Relaxed crystal structures

RbK2Mn2F7 (I4/mmm), relaxed in r2SCAN+U:
{"group": "I4/mmm", "cell": {"a": 4.214, "c": 21.628}, "sites": [["Rb", "2a", 0, 0, 0], ["K", "4e", 0, 0, 0.1855], ["Mn", "4e", 0, 0, 0.4007], ["F", "2b", 0, 0, 0.5], ["F", "4e", 0, 0, 0.3044], ["F", "8g", 0, 0.5, 0.0986]]}

K2MnPdF6 (I4/mmm), relaxed in r2SCAN+U:
{"group": "I4/mmm", "cell": {"a": 5.969, "c": 16.898}, "sites": [["K", "4c", 0, 0.5, 0], ["K", "4d", 0, 0.5, 0.25], ["Mn", "4e", 0, 0, 0.1236], ["Pd", "4e", 0, 0, 0.3737], ["F", "2a", 0, 0, 0], ["F", "2b", 0, 0, 0.5], ["F", "4e", 0, 0, 0.2454], ["F", "16m", 0.2425, 0.2425, 0.1246]]}

K2CuMnF6 (Fmmm), relaxed in r2SCAN+U:
{"group": "Fmmm", "cell": {"a": 8.012, "b": 8.584, "c": 16.135}, "sites": [["K", "8e", 0.25, 0.25, 0], ["K", "8f", 0.25, 0.25, 0.25], ["Cu", "8i", 0, 0, 0.1229], ["Mn", "8i", 0, 0, 0.3726], ["F", "4a", 0, 0, 0], ["F", "4b", 0, 0, 0.5], ["F", "8i", 0, 0, 0.2442], ["F", "16m", 0, 0.238, 0.3737], ["F", "16n", 0.2394, 0, 0.1243]]}

K2NiMnF6 (I4/mmm), relaxed in r2SCAN+U:
{"group": "I4/mmm", "cell": {"a": 5.789, "c": 16.377}, "sites": [["K", "4c", 0, 0.5, 0], ["K", "4d", 0, 0.5, 0.25], ["Mn", "4e", 0, 0, 0.1267], ["Ni", "4e", 0, 0, 0.3765], ["F", "2a", 0, 0, 0], ["F", "2b", 0, 0, 0.5], ["F", "4e", 0, 0, 0.2537], ["F", "16m", 0.2556, 0.2556, 0.1249]]}

KCuMnF6 (I4/mmm), relaxed in r2SCAN+U:
{"group": "I4/mmm", "cell": {"a": 5.526, "c": 16.411}, "sites": [["K", "4e", 0, 0, 0.1331], ["Mn", "4c", 0, 0.5, 0], ["Cu", "4d", 0, 0.5, 0.25], ["F", "8h", 0.2398, 0.2398, 0], ["F", "8f", 0.25, 0.25, 0.25], ["F", "8g", 0, 0.5, 0.1121]]}

K2MnF4 (I4/mmm), relaxed in HSE06:
{"group": "I4/mmm", "cell": {"a": 4.195, "c": 13.296}, "sites": [["K", "4e", 0, 0, 0.3536], ["Mn", "2a", 0, 0, 0], ["F", "4c", 0, 0.5, 0], ["F", "4e", 0, 0, 0.1587]]}
